Relaxed point defects in BaSrO2 (R-3m)

Each is one defect in a periodic cell, named by the atoms that it adds and removes. Nearby atoms may have rearranged, and its site needn't be the most stable one. Unless it was free, the lattice is the bulk crystal's, which may come from another functional.

O in place of one Ba atom (Ba11O25Sr12, charge -4), loosely relaxed in r2SCAN:
48
Lattice="-7.5511 2.1798 -6.2071 -1.8878 -7.6294 -6.2071 -9.4389 1.0899 6.2071" pbc="T T T"
O -11.344 -3.872 -9.855
Sr -9.256 -3.137 -9.166
O -9.324 -5.484 -7.859
O -5.641 -5.488 -7.862
O -7.409 -2.089 -7.834
O -11.187 -1.9 -7.568
Ba -11.327 -4.28 -6.385
Ba -9.239 -0.49 -6.322
Ba -15.303 -4.402 -6.169
Ba -7.561 -4.275 -6.195
Ba -13.205 -1.112 -6.169
Ba -3.581 -5.11 -6.039
O -7.55 -6.509 -4.574
O -5.754 -3.359 -4.57
O -13.215 -3.297 -4.609
O -9.434 -3.348 -4.559
O -11.36 0.029 -4.533
O -7.398 -0.184 -4.375
O -16.842 -3.178 -4.312
Sr -9.287 1.403 -3.511
Sr -3.822 -2.38 -3.215
Sr -11.266 -2.168 -3.153
Sr -5.681 1.109 -3.188
Sr -13.159 -5.567 -3.067
Sr -9.534 -5.486 -3.111
Sr -7.617 -2.212 -3.105
Sr -13.163 1.078 -3.106
Sr -5.894 -5.424 -3.039
Sr -14.957 -2.244 -3.017
O -1.953 -1.301 -2.309
O -11.271 -4.256 -1.849
O -14.999 2.09 -1.805
O -5.719 -1.228 -1.747
O -13.159 -1.036 -1.71
O -7.604 -4.39 -1.594
O -9.448 -1.212 -1.577
O -11.472 2.206 -1.542
Ba -4.005 -0.051 -0.146
Ba -7.625 -0.014 -0.114
Ba -9.505 -3.444 0.01
Ba -11.355 -0.091 -0.015
Ba -15.083 0.01 0.013
O -1.671 -0.112 0.354
O -11.31 -2.336 1.54
O -7.521 -2.158 1.59
O -13.233 1.111 1.605
O -9.378 1.102 1.555
Sr -9.328 -1.075 3.044

O in place of one Ba atom (Ba11O25Sr12, charge -1, atomic moments summing to 0.9 μB), loosely relaxed in r2SCAN:
48
Lattice="-7.5511 2.1798 -6.2071 -1.8878 -7.6294 -6.2071 -9.4389 1.0899 6.2071" pbc="T T T"
Sr -9.445 -3.349 -9.303
O -9.441 -5.491 -7.846
O -5.613 -5.496 -7.811
O -11.323 -2.194 -7.802
O -7.553 -2.184 -7.815
Ba -11.348 -4.366 -6.171
Ba -7.552 -4.394 -6.174
Ba -13.228 -1.118 -6.215
Ba -9.35 -0.993 -6.213
Ba -5.726 -1.033 -6.163
Ba -3.723 -4.482 -6.138
Ba -15.287 -4.393 -6.138
O -13.229 -3.288 -4.551
O -9.437 -3.268 -4.552
O -5.66 -3.33 -4.569
O -11.3 0.002 -4.563
O -7.557 -6.569 -4.543
O -3.915 -6.482 -4.354
O -7.536 -0.177 -4.377
O -16.855 -3.225 -4.322
Sr -11.3 -2.053 -3.178
Sr -9.461 -5.563 -3.055
Sr -13.219 -5.544 -3.076
Sr -3.836 -2.25 -3.114
Sr -13.156 1.07 -3.119
Sr -9.355 1.116 -3.135
Sr -5.698 1.067 -3.099
Sr -5.707 -5.498 -3.03
Sr -15.046 -2.198 -3.018
Sr -7.594 -2.241 -3.049
O -11.318 -4.087 -1.941
O -2.036 -1.221 -1.835
O -14.954 2.037 -1.805
O -7.616 -4.418 -1.601
O -13.167 -1.103 -1.629
O -9.467 -1.129 -1.63
O -5.651 -1.117 -1.603
O -11.359 2.152 -1.591
O -11.341 -5.291 -1.115
Ba -7.543 -0.063 0.016
Ba -11.328 -0.03 0.01
Ba -3.596 -0.026 0.002
Ba -9.504 -3.404 0.1
O -7.579 -2.242 1.643
O -11.328 -2.237 1.679
O -13.224 1.068 1.679
O -9.431 1.066 1.709
Sr -9.436 -1.089 3.151

O in place of one Ba atom (Ba11O25Sr12, charge -3, atomic moments summing to 0.9 μB), relaxed in r2SCAN:
48
Lattice="-7.5511 2.1798 -6.2071 -1.8878 -7.6294 -6.2071 -9.4389 1.0899 6.2071" pbc="T T T"
Sr -9.384 -3.241 -9.268
O -9.417 -5.466 -7.889
O -5.643 -5.462 -7.868
O -11.286 -2.091 -7.756
O -7.525 -2.129 -7.837
Ba -9.278 -0.673 -6.261
Ba -3.624 -4.777 -6.178
Ba -15.283 -4.393 -6.174
Ba -11.337 -4.315 -6.249
Ba -7.564 -4.308 -6.194
Ba -13.202 -1.104 -6.188
O -7.555 -6.517 -4.561
O -13.222 -3.281 -4.599
O -9.423 -3.296 -4.572
O -5.711 -3.344 -4.584
O -11.324 0.017 -4.57
O -7.422 -0.232 -4.362
O -16.837 -3.185 -4.34
O -3.912 -6.281 -4.083
Sr -9.287 1.225 -3.366
Sr -3.822 -2.269 -3.199
Sr -5.689 1.106 -3.162
Sr -13.16 -5.535 -3.062
Sr -9.518 -5.498 -3.072
Sr -15.013 -2.202 -3.056
Sr -11.264 -2.154 -3.148
Sr -7.587 -2.227 -3.08
Sr -13.165 1.085 -3.124
Sr -5.795 -5.43 -3.03
O -2.014 -1.237 -2.061
O -11.278 -4.211 -1.869
O -14.976 2.07 -1.82
O -5.659 -1.156 -1.654
O -13.174 -1.079 -1.671
O -7.597 -4.389 -1.599
O -9.428 -1.149 -1.614
O -11.401 2.196 -1.586
Ba -11.336 -0.047 -0.051
Ba -7.569 -0.019 -0.063
Ba -3.816 0.013 -0.062
Ba -9.51 -3.443 0.026
Ba -15.118 0.033 -0.004
O -1.365 -0.006 0.388
O -11.325 -2.264 1.581
O -7.545 -2.18 1.603
O -13.231 1.094 1.613
O -9.407 1.08 1.622
Sr -9.4 -1.071 3.093

O in place of one Sr atom (Ba12O25Sr11, charge -2), loosely relaxed in r2SCAN:
48
Lattice="-7.5511 2.1798 -6.2071 -1.8878 -7.6294 -6.2071 -9.4389 1.0899 6.2071" pbc="T T T"
Sr -9.391 -3.257 -9.293
O -5.659 -5.428 -7.876
O -7.532 -2.191 -7.865
O -9.408 -5.429 -7.817
O -11.258 -2.174 -7.826
Ba -15.104 -4.331 -6.267
Ba -9.378 -0.985 -6.228
Ba -11.253 -4.364 -6.115
Ba -3.863 -4.36 -6.128
Ba -5.7 -1.167 -6.125
Ba -13.121 -1.044 -6.124
Ba -7.625 -4.411 -6.003
O -7.245 -6.644 -4.664
O -9.368 -2.951 -4.666
O -3.674 -6.543 -4.525
O -16.951 -3.252 -4.547
O -13.155 -3.291 -4.542
O -11.242 0.044 -4.469
O -7.511 0.08 -4.528
O -5.691 -3.296 -4.391
O -10.663 -6.143 -4.038
Sr -13.109 -5.409 -3.11
Sr -15.106 -2.178 -3.079
Sr -11.249 -2.237 -3.103
Sr -3.731 -2.151 -3.103
Sr -9.383 1.12 -3.094
Sr -5.637 1.113 -3.087
Sr -13.227 1.172 -3.106
Sr -5.673 -5.445 -3.021
Sr -7.54 -2.189 -3.024
O -1.77 -1.023 -1.764
O -13.268 -1.121 -1.743
O -9.404 -1.089 -1.618
O -5.621 -1.036 -1.608
O -11.307 2.195 -1.618
O -7.32 -4.233 -1.463
O -15.018 1.905 -1.454
O -11.518 -4.152 -1.448
Ba -11.177 -6.461 -0.166
Ba -11.492 -0.108 -0.17
Ba -9.409 -3.293 -0.06
Ba -3.654 0.006 -0.016
Ba -7.515 0.074 0.098
O -9.84 0.86 1.342
O -11.328 -2.188 1.69
O -7.534 -2.115 1.653
O -13.217 1.095 1.688
Sr -9.354 -1.037 3.093

O in place of one Sr atom (Ba12O25Sr11, charge -4), loosely relaxed in r2SCAN:
48
Lattice="-7.5511 2.1798 -6.2071 -1.8878 -7.6294 -6.2071 -9.4389 1.0899 6.2071" pbc="T T T"
Sr -9.377 -3.268 -9.235
O -9.506 -5.506 -7.857
O -5.836 -5.508 -7.881
O -11.174 -2.021 -7.863
O -7.574 -2.416 -7.702
Ba -9.345 -1.087 -6.267
Ba -15.059 -4.332 -6.228
Ba -5.755 -1.192 -6.208
Ba -4.015 -4.501 -6.058
Ba -13.121 -1.119 -6.043
Ba -7.722 -4.66 -5.858
Ba -11.101 -4.676 -5.783
O -6.475 -6.409 -4.631
O -9.474 -2.962 -4.554
O -3.414 -6.623 -4.511
O -13.208 -3.277 -4.509
O -16.946 -3.245 -4.539
O -7.604 0.002 -4.471
O -11.353 0.085 -4.497
O -5.694 -3.196 -4.358
Sr -13.393 1.747 -3.385
Sr -3.67 -2.126 -3.18
Sr -9.518 1.188 -3.151
Sr -13.377 -5.364 -3.066
Sr -7.607 -2.27 -3.092
Sr -5.731 1.117 -3.13
Sr -11.404 -2.234 -3.049
Sr -15.204 -2.136 -3.023
Sr -5.476 -5.313 -2.848
O -9.632 -1.143 -1.658
O -5.531 -1.087 -1.661
O -1.674 -1.034 -1.744
O -13.409 -1.376 -1.568
O -11.324 2.295 -1.629
O -11.62 -4.27 -1.505
O -7.35 -4.193 -1.457
O -14.983 1.986 -1.472
Ba -7.601 -0.215 -0.354
Ba -11.613 -0.012 -0.272
Ba -11.198 -6.492 -0.119
Ba -3.601 -0.141 -0.144
Ba -9.531 -3.323 -0.027
O -10.327 1.043 1.505
O -11.409 -2.236 1.558
O -7.592 -2.184 1.599
O -13.443 1.129 1.671
O -7.468 1.067 1.656
Sr -9.179 -0.524 2.833

O in place of one Sr atom (Ba12O25Sr11, charge -1, atomic moments summing to 0.9 μB), loosely relaxed in r2SCAN:
48
Lattice="-7.5511 2.1798 -6.2071 -1.8878 -7.6294 -6.2071 -9.4389 1.0899 6.2071" pbc="T T T"
Sr -9.39 -3.263 -9.301
O -5.66 -5.426 -7.857
O -7.531 -2.193 -7.854
O -9.414 -5.433 -7.813
O -11.258 -2.183 -7.834
Ba -15.094 -4.332 -6.267
Ba -9.376 -0.991 -6.229
Ba -3.846 -4.364 -6.117
Ba -11.269 -4.342 -6.134
Ba -5.697 -1.156 -6.121
Ba -13.113 -1.038 -6.131
Ba -7.622 -4.408 -6.031
O -7.255 -6.655 -4.669
O -9.386 -2.96 -4.672
O -16.946 -3.252 -4.558
O -3.688 -6.543 -4.529
O -13.167 -3.29 -4.548
O -11.256 0.039 -4.468
O -7.504 0.074 -4.534
O -5.68 -3.285 -4.426
O -10.637 -6.133 -3.993
Sr -13.164 -5.392 -3.106
Sr -15.1 -2.177 -3.07
Sr -11.271 -2.218 -3.112
Sr -3.723 -2.152 -3.085
Sr -9.378 1.118 -3.104
Sr -5.634 1.122 -3.086
Sr -13.22 1.153 -3.105
Sr -5.665 -5.44 -3.025
Sr -7.539 -2.186 -3.027
O -13.244 -1.11 -1.724
O -1.781 -1.032 -1.744
O -9.401 -1.086 -1.621
O -5.631 -1.036 -1.623
O -11.297 2.204 -1.623
O -11.547 -4.17 -1.469
O -7.309 -4.223 -1.466
O -15.05 1.891 -1.468
Ba -11.47 -0.085 -0.16
Ba -11.196 -6.464 -0.13
Ba -9.407 -3.286 -0.054
Ba -3.657 0.004 -0.025
Ba -7.504 0.045 0.072
O -9.8 0.88 1.395
O -11.316 -2.172 1.681
O -7.54 -2.128 1.654
O -13.203 1.094 1.682
Sr -9.36 -1.083 3.1

O in place of one Sr atom (Ba12O25Sr11, charge -3, atomic moments summing to 0.9 μB), loosely relaxed in r2SCAN:
48
Lattice="-7.5511 2.1798 -6.2071 -1.8878 -7.6294 -6.2071 -9.4389 1.0899 6.2071" pbc="T T T"
Sr -9.404 -3.276 -9.275
O -9.455 -5.469 -7.877
O -5.718 -5.456 -7.866
O -7.569 -2.176 -7.888
O -11.254 -2.138 -7.86
Ba -15.113 -4.35 -6.298
Ba -9.384 -1.017 -6.264
Ba -3.92 -4.388 -6.153
Ba -5.747 -1.211 -6.172
Ba -13.116 -1.102 -6.126
Ba -11.214 -4.475 -5.971
Ba -7.762 -4.546 -5.851
O -7.023 -6.66 -4.604
O -16.97 -3.264 -4.573
O -9.412 -2.868 -4.613
O -3.656 -6.555 -4.533
O -13.206 -3.287 -4.548
O -11.314 0.035 -4.472
O -7.534 0.074 -4.534
O -9.631 -5.975 -4.417
O -5.726 -3.303 -4.405
Sr -13.218 -5.431 -3.136
Sr -15.161 -2.178 -3.081
Sr -11.308 -2.205 -3.089
Sr -3.756 -2.176 -3.126
Sr -9.433 1.115 -3.118
Sr -5.67 1.116 -3.09
Sr -13.269 1.23 -3.141
Sr -5.607 -5.458 -2.994
Sr -7.577 -2.212 -3.047
O -1.781 -1.041 -1.768
O -13.322 -1.143 -1.735
O -5.595 -1.072 -1.662
O -9.472 -1.099 -1.632
O -11.311 2.192 -1.614
O -11.581 -4.211 -1.502
O -7.348 -4.221 -1.466
O -15.072 1.909 -1.461
Ba -11.229 -6.484 -0.145
Ba -9.476 -3.335 -0.095
Ba -11.493 -0.07 -0.119
Ba -3.663 -0.049 -0.059
Ba -7.567 -0.067 -0.019
O -9.905 0.923 1.462
O -11.355 -2.217 1.641
O -7.555 -2.18 1.635
O -13.293 1.092 1.669
Sr -9.364 -0.96 3.02

Ba in place of one O atom (Ba13O23Sr12, charge +4), loosely relaxed in r2SCAN:
48
Lattice="-7.5511 2.1798 -6.2071 -1.8878 -7.6294 -6.2071 -9.4389 1.0899 6.2071" pbc="T T T"
O -11.152 -4.501 -10.453
Sr -9.336 -2.618 -9.417
Ba -9.514 -5.485 -8.897
O -11.21 -2.191 -7.868
O -5.645 -5.477 -7.821
O -7.566 -2.154 -7.821
Ba -15.106 -4.356 -6.302
Ba -9.422 -1.074 -6.183
Ba -11.434 -4.265 -6.039
Ba -7.419 -4.287 -6.004
O -7.538 -6.552 -4.577
O -13.244 -3.344 -4.558
O -9.439 -3.25 -4.58
O -11.59 -0.155 -4.625
O -5.656 -3.264 -4.533
O -17.202 -3.39 -4.196
O -7.592 0.221 -4.237
Sr -10.091 0.707 -3.197
Sr -5.057 0.856 -3.21
Sr -13.075 -5.496 -3.098
Sr -5.587 -5.492 -3.071
Sr -9.37 -5.407 -3.111
Sr -11.443 -2.303 -3.095
Sr -15.153 -2.211 -3.08
Sr -3.765 -2.173 -3.116
Sr -7.553 -2.096 -3.065
Sr -13.377 1.047 -3.1
O -7.566 -4.371 -1.663
O -9.427 -1.103 -1.679
O -1.89 -1.09 -1.654
O -5.612 -0.985 -1.661
O -11.324 2.2 -1.681
O -11.339 -4.379 -1.632
O -13.264 -1.117 -1.643
O -15.119 2.18 -1.637
Ba -9.434 -3.274 -0.099
Ba -5.699 -3.286 -0.097
Ba -13.207 -3.246 -0.043
Ba -15.078 -0.003 -0.045
Ba -11.28 0.03 -0.013
Ba -3.757 0.007 0.027
Ba -7.522 -0.145 0.163
O -7.632 -2.17 1.65
O -11.314 -1.982 1.556
O -13.043 1.004 1.558
O -9.329 1.152 1.632
Sr -9.409 -0.942 3.111
Ba -9.428 1.09 6.163

Ba in place of one O atom (Ba13O23Sr12, charge -2), loosely relaxed in r2SCAN:
48
Lattice="-7.5511 2.1798 -6.2071 -1.8878 -7.6294 -6.2071 -9.4389 1.0899 6.2071" pbc="T T T"
Sr -9.415 -2.984 -9.459
Ba -9.45 -5.454 -7.958
O -11.36 -2.068 -7.955
O -5.564 -5.465 -7.944
O -7.518 -2.079 -7.945
Ba -15.074 -4.349 -6.272
Ba -9.441 -1.219 -6.269
Ba -11.424 -4.308 -6.082
Ba -7.458 -4.302 -6.07
Ba -7.582 2.163 -6.148
O -3.787 -6.512 -4.574
O -16.958 -3.25 -4.623
O -11.411 -0.05 -4.599
O -7.534 -0.019 -4.571
O -13.269 -3.251 -4.506
O -5.609 -3.236 -4.51
O -7.502 -6.571 -4.43
O -9.445 -3.211 -4.431
Sr -9.716 0.93 -3.275
Sr -5.406 0.971 -3.251
Sr -9.421 -5.438 -3.15
Sr -13.155 -5.457 -3.09
Sr -5.621 -5.471 -3.1
Sr -15.144 -2.201 -3.115
Sr -11.374 -2.227 -3.109
Sr -3.756 -2.166 -3.133
Sr -7.552 -2.129 -3.102
Sr -13.277 1.076 -3.11
O -9.52 -1.158 -1.76
O -11.422 2.147 -1.762
O -7.558 -4.359 -1.671
O -5.587 -1.175 -1.746
O -13.217 -1.09 -1.663
O -11.332 -4.363 -1.645
O -1.902 -1.097 -1.644
O -15.109 2.177 -1.647
Ba -5.663 -3.269 -0.054
Ba -13.241 -3.246 -0.051
Ba -9.417 -3.249 -0.064
Ba -11.208 0.073 -0.052
Ba -3.891 0.062 -0.063
Ba -15.097 -0.033 -0.05
Ba -7.551 -0.105 0.122
O -11.292 -2.105 1.606
O -13.131 1.086 1.608
O -7.56 -2.231 1.698
O -9.454 1.08 1.794
Sr -9.418 -1.033 3.118

Ba in place of one O atom (Ba13O23Sr12, charge +3, atomic moments summing to 0.3 μB), relaxed in r2SCAN:
48
Lattice="-7.5511 2.1798 -6.2071 -1.8878 -7.6294 -6.2071 -9.4389 1.0899 6.2071" pbc="T T T"
Ba -9.562 -5.5 -9.656
Sr -9.312 -2.621 -9.173
O -5.542 -5.445 -7.789
O -11.286 -2.17 -7.847
O -7.478 -2.075 -7.786
Ba -15.143 -4.34 -6.219
Ba -3.743 -4.348 -6.167
Ba -5.644 -1.064 -6.164
Ba -11.387 -4.298 -6.118
Ba -7.434 -4.294 -6.073
Ba -9.444 -1.048 -6.078
O -7.533 -6.537 -4.574
O -9.428 -3.259 -4.571
O -11.497 -0.103 -4.563
O -3.829 -6.514 -4.509
O -13.242 -3.316 -4.542
O -5.641 -3.253 -4.526
O -7.578 -0.044 -4.485
O -17.025 -3.292 -4.34
Sr -13.115 -5.438 -3.153
Sr -9.34 -5.396 -3.172
Sr -11.418 -2.324 -3.078
Sr -13.376 1.084 -3.079
Sr -5.655 -5.451 -3.048
Sr -15.072 -2.162 -3.038
Sr -7.548 -2.175 -3.048
Sr -3.805 -2.193 -3.045
Sr -5.061 0.877 -2.97
Sr -10.15 0.661 -2.892
O -11.311 -4.379 -1.696
O -13.169 -1.058 -1.652
O -1.907 -1.11 -1.714
O -15.107 2.205 -1.695
O -7.567 -4.369 -1.648
O -9.452 -1.191 -1.601
O -5.634 -1.064 -1.637
O -11.404 2.214 -1.61
Ba -9.445 -3.321 -0.006
Ba -5.702 -3.295 -0.016
Ba -7.528 -0.086 0.091
Ba -11.34 -0.005 0.118
Ba -3.738 -0.028 0.125
O -7.6 -2.185 1.663
O -11.291 -2.054 1.663
O -13.095 1.06 1.667
O -9.367 1.132 1.663
Sr -9.371 -1.003 3.048
Ba -9.462 1.077 5.794

Ba in place of one O atom (Ba13O23Sr12, charge -1, atomic moments summing to 0.6 μB), loosely relaxed in r2SCAN:
48
Lattice="-7.5511 2.1798 -6.2071 -1.8878 -7.6294 -6.2071 -9.4389 1.0899 6.2071" pbc="T T T"
Sr -9.412 -2.924 -9.485
Ba -9.445 -5.449 -7.986
O -5.558 -5.47 -7.947
O -11.324 -2.128 -7.943
O -7.519 -2.072 -7.948
Ba -15.091 -4.347 -6.287
Ba -9.432 -1.202 -6.253
Ba -11.438 -4.308 -6.068
Ba -7.438 -4.293 -6.067
Ba -7.588 2.159 -6.145
O -3.775 -6.522 -4.553
O -11.423 -0.055 -4.602
O -17.029 -3.292 -4.526
O -13.257 -3.261 -4.533
O -5.603 -3.234 -4.499
O -7.537 -0.004 -4.549
O -7.505 -6.569 -4.441
O -9.443 -3.215 -4.444
Sr -9.737 0.918 -3.276
Sr -5.353 0.943 -3.277
Sr -13.144 -5.469 -3.084
Sr -5.623 -5.477 -3.105
Sr -9.402 -5.426 -3.136
Sr -15.145 -2.202 -3.123
Sr -11.374 -2.229 -3.108
Sr -3.757 -2.168 -3.129
Sr -7.556 -2.13 -3.107
Sr -13.28 1.076 -3.108
O -7.546 -4.354 -1.652
O -9.518 -1.174 -1.747
O -13.232 -1.099 -1.669
O -5.619 -1.115 -1.737
O -1.908 -1.1 -1.659
O -15.116 2.182 -1.651
O -11.438 2.155 -1.747
O -11.332 -4.371 -1.648
Ba -9.423 -3.262 -0.081
Ba -5.657 -3.264 -0.052
Ba -13.239 -3.249 -0.055
Ba -15.098 -0.029 -0.054
Ba -11.233 0.056 -0.063
Ba -3.873 0.063 -0.047
Ba -7.561 -0.119 0.136
O -11.293 -2.08 1.6
O -13.112 1.074 1.602
O -7.565 -2.219 1.672
O -9.419 1.102 1.747
Sr -9.422 -1.016 3.123

Sr in place of one O atom (Ba12O23Sr13, charge +2), loosely relaxed in r2SCAN:
48
Lattice="-7.5511 2.1798 -6.2071 -1.8878 -7.6294 -6.2071 -9.4389 1.0899 6.2071" pbc="T T T"
Sr -9.484 -5.471 -9.968
Sr -9.374 -2.752 -9.115
O -5.542 -5.484 -7.782
O -11.32 -2.122 -7.808
O -7.513 -2.053 -7.784
Ba -3.749 -4.359 -6.16
Ba -15.148 -4.342 -6.196
Ba -13.247 -1.106 -6.175
Ba -5.651 -1.066 -6.155
Ba -11.341 -4.3 -6.133
Ba -7.475 -4.311 -6.087
Ba -9.435 -1.03 -6.069
O -7.522 -6.53 -4.562
O -9.419 -3.25 -4.558
O -3.803 -6.535 -4.48
O -13.265 -3.305 -4.537
O -5.624 -3.249 -4.539
O -11.422 -0.059 -4.493
O -7.567 -0.023 -4.47
O -17.014 -3.279 -4.422
Sr -13.166 -5.413 -3.167
Sr -9.331 -5.39 -3.173
Sr -11.406 -2.264 -3.059
Sr -13.322 1.068 -3.063
Sr -5.646 -5.458 -3.031
Sr -15.101 -2.185 -3.031
Sr -7.547 -2.165 -3.031
Sr -3.798 -2.19 -3.039
Sr -9.943 0.798 -2.864
Sr -5.19 0.883 -2.917
O -11.307 -4.355 -1.721
O -1.924 -1.113 -1.718
O -15.087 2.191 -1.721
O -7.555 -4.362 -1.649
O -9.503 -1.196 -1.602
O -13.229 -1.092 -1.628
O -5.613 -1.112 -1.6
O -11.452 2.178 -1.599
Ba -9.445 -3.314 0.012
Ba -11.346 -0.014 0.115
Ba -7.512 -0.049 0.084
Ba -3.72 -0.031 0.138
O -7.604 -2.21 1.674
O -11.302 -2.116 1.692
O -13.143 1.08 1.69
O -9.39 1.122 1.676
Sr -9.38 -1.059 3.034
Ba -9.453 1.078 5.671

Sr in place of one O atom (Ba12O23Sr13, charge +4), loosely relaxed in r2SCAN:
48
Lattice="-7.5511 2.1798 -6.2071 -1.8878 -7.6294 -6.2071 -9.4389 1.0899 6.2071" pbc="T T T"
O -11.199 -4.488 -10.501
Sr -9.52 -5.481 -9.319
Sr -9.342 -2.645 -9.324
O -5.62 -5.46 -7.815
O -11.23 -2.177 -7.848
O -7.537 -2.134 -7.809
Ba -15.111 -4.355 -6.269
Ba -11.406 -4.288 -6.085
Ba -9.415 -1.051 -6.131
Ba -7.433 -4.295 -6.041
O -7.531 -6.543 -4.585
O -13.206 -3.345 -4.582
O -9.428 -3.253 -4.586
O -11.535 -0.123 -4.574
O -5.683 -3.277 -4.546
O -7.609 0.184 -4.275
O -17.192 -3.381 -4.214
Sr -13.098 -5.48 -3.121
Sr -5.617 -5.481 -3.054
Sr -9.355 -5.401 -3.141
Sr -11.423 -2.307 -3.089
Sr -15.135 -2.197 -3.061
Sr -3.776 -2.178 -3.08
Sr -10.067 0.716 -3.082
Sr -5.096 0.863 -3.117
Sr -13.37 1.066 -3.09
Sr -7.562 -2.129 -3.05
O -11.33 -4.382 -1.653
O -1.881 -1.092 -1.669
O -15.117 2.19 -1.654
O -7.563 -4.369 -1.646
O -13.263 -1.118 -1.634
O -9.445 -1.132 -1.636
O -5.613 -1.015 -1.64
O -11.352 2.199 -1.643
Ba -9.439 -3.288 -0.061
Ba -5.681 -3.281 -0.059
Ba -13.196 -3.264 -0.007
Ba -15.084 0.01 -0.015
Ba -11.317 0.01 0.034
Ba -7.529 -0.105 0.118
Ba -3.729 0 0.071
O -7.609 -2.135 1.62
O -11.311 -2.023 1.612
O -13.082 1.028 1.616
O -9.345 1.143 1.63
Sr -9.398 -0.968 3.084
Ba -9.431 1.092 6.017

Sr in place of one O atom (Ba12O23Sr13, charge -2), loosely relaxed in r2SCAN:
48
Lattice="-7.5511 2.1798 -6.2071 -1.8878 -7.6294 -6.2071 -9.4389 1.0899 6.2071" pbc="T T T"
Sr -9.413 -2.998 -9.426
Sr -9.452 -5.453 -7.947
O -5.563 -5.462 -7.945
O -11.353 -2.071 -7.947
O -7.516 -2.085 -7.944
Ba -15.067 -4.362 -6.252
Ba -9.442 -1.211 -6.254
Ba -3.811 -4.35 -6.235
Ba -11.368 -4.335 -6.125
Ba -7.513 -4.344 -6.115
Ba -7.577 2.163 -6.143
O -11.396 -0.04 -4.572
O -3.727 -6.55 -4.466
O -16.985 -3.267 -4.549
O -13.24 -3.262 -4.523
O -5.647 -3.255 -4.526
O -7.533 0.044 -4.464
O -7.51 -6.567 -4.431
O -9.438 -3.224 -4.437
Sr -9.714 0.929 -3.242
Sr -5.416 0.979 -3.216
Sr -13.148 -5.46 -3.096
Sr -5.634 -5.465 -3.091
Sr -9.422 -5.437 -3.136
Sr -15.133 -2.194 -3.099
Sr -11.361 -2.237 -3.108
Sr -3.761 -2.172 -3.126
Sr -7.555 -2.148 -3.085
Sr -13.283 1.084 -3.104
O -11.421 2.15 -1.751
O -9.516 -1.157 -1.744
O -5.583 -1.169 -1.739
O -11.34 -4.365 -1.635
O -7.557 -4.366 -1.648
O -13.228 -1.103 -1.646
O -1.909 -1.101 -1.636
O -15.111 2.174 -1.637
Ba -9.421 -3.243 -0.052
Ba -5.655 -3.266 -0.039
Ba -15.107 -0.032 -0.035
Ba -11.213 0.072 -0.034
Ba -3.886 0.062 -0.049
Ba -7.544 -0.041 0.076
O -11.297 -2.125 1.635
O -13.152 1.086 1.64
O -7.557 -2.202 1.678
O -9.441 1.085 1.789
Sr -9.415 -1.028 3.116

Sr in place of one O atom (Ba12O23Sr13, charge +3, atomic moments summing to 0.3 μB), relaxed in r2SCAN:
48
Lattice="-7.5511 2.1798 -6.2071 -1.8878 -7.6294 -6.2071 -9.4389 1.0899 6.2071" pbc="T T T"
Sr -9.49 -5.476 -9.822
Sr -9.367 -2.698 -9.173
O -5.568 -5.468 -7.797
O -11.292 -2.142 -7.818
O -7.518 -2.09 -7.795
Ba -3.756 -4.369 -6.168
Ba -15.141 -4.342 -6.212
Ba -13.237 -1.101 -6.192
Ba -5.661 -1.066 -6.172
Ba -11.38 -4.309 -6.121
Ba -7.448 -4.304 -6.082
Ba -9.427 -1.037 -6.076
O -7.533 -6.535 -4.573
O -13.228 -3.315 -4.554
O -9.423 -3.254 -4.576
O -5.656 -3.262 -4.537
O -11.45 -0.075 -4.502
O -3.761 -6.572 -4.431
O -17.058 -3.306 -4.364
O -7.575 0.031 -4.425
Sr -13.136 -5.434 -3.162
Sr -9.339 -5.388 -3.174
Sr -11.413 -2.285 -3.064
Sr -13.346 1.064 -3.064
Sr -5.645 -5.456 -3.041
Sr -15.099 -2.178 -3.048
Sr -7.55 -2.163 -3.035
Sr -3.791 -2.19 -3.043
Sr -5.139 0.868 -2.967
Sr -10.001 0.764 -2.919
O -11.318 -4.369 -1.699
O -1.904 -1.099 -1.706
O -15.101 2.195 -1.702
O -7.555 -4.365 -1.64
O -9.477 -1.166 -1.603
O -13.236 -1.102 -1.618
O -5.611 -1.08 -1.613
O -11.411 2.188 -1.606
Ba -9.44 -3.315 -0.009
Ba -7.53 -0.073 0.082
Ba -11.357 -0.014 0.1
Ba -3.727 -0.015 0.133
O -7.599 -2.169 1.653
O -11.303 -2.092 1.68
O -13.129 1.066 1.683
O -9.372 1.125 1.654
Sr -9.386 -1.03 3.049
Ba -9.447 1.082 5.757

Sr in place of one O atom (Ba12O23Sr13, charge -1, atomic moments summing to 0.5 μB), relaxed in r2SCAN:
48
Lattice="-7.5511 2.1798 -6.2071 -1.8878 -7.6294 -6.2071 -9.4389 1.0899 6.2071" pbc="T T T"
Sr -9.412 -2.924 -9.455
Sr -9.435 -5.447 -8.011
O -7.516 -2.07 -7.951
O -5.557 -5.468 -7.947
O -11.323 -2.112 -7.932
Ba -15.077 -4.353 -6.271
Ba -9.429 -1.198 -6.241
Ba -11.379 -4.332 -6.116
Ba -7.504 -4.327 -6.117
Ba -7.578 2.169 -6.119
O -11.418 -0.052 -4.579
O -13.224 -3.28 -4.546
O -5.638 -3.258 -4.515
O -7.506 -6.565 -4.45
O -3.709 -6.562 -4.419
O -17.053 -3.309 -4.425
O -9.439 -3.223 -4.446
O -7.535 0.071 -4.426
Sr -9.741 0.913 -3.248
Sr -5.353 0.938 -3.246
Sr -13.134 -5.472 -3.086
Sr -5.637 -5.472 -3.086
Sr -9.411 -5.438 -3.135
Sr -15.13 -2.194 -3.1
Sr -11.369 -2.243 -3.104
Sr -3.763 -2.169 -3.122
Sr -7.554 -2.143 -3.093
Sr -13.292 1.088 -3.104
O -9.518 -1.18 -1.734
O -5.605 -1.122 -1.72
O -11.441 2.152 -1.734
O -11.334 -4.374 -1.634
O -7.563 -4.362 -1.643
O -13.244 -1.107 -1.647
O -1.905 -1.105 -1.644
O -15.121 2.177 -1.631
Ba -9.426 -3.25 -0.061
Ba -13.25 -3.259 -0.04
Ba -5.657 -3.27 -0.043
Ba -15.111 -0.042 -0.039
Ba -11.239 0.048 -0.045
Ba -3.859 0.061 -0.04
Ba -7.559 -0.056 0.089
O -11.304 -2.09 1.62
O -13.123 1.07 1.619
O -7.561 -2.185 1.656
O -9.421 1.104 1.741
Sr -9.413 -1.006 3.113
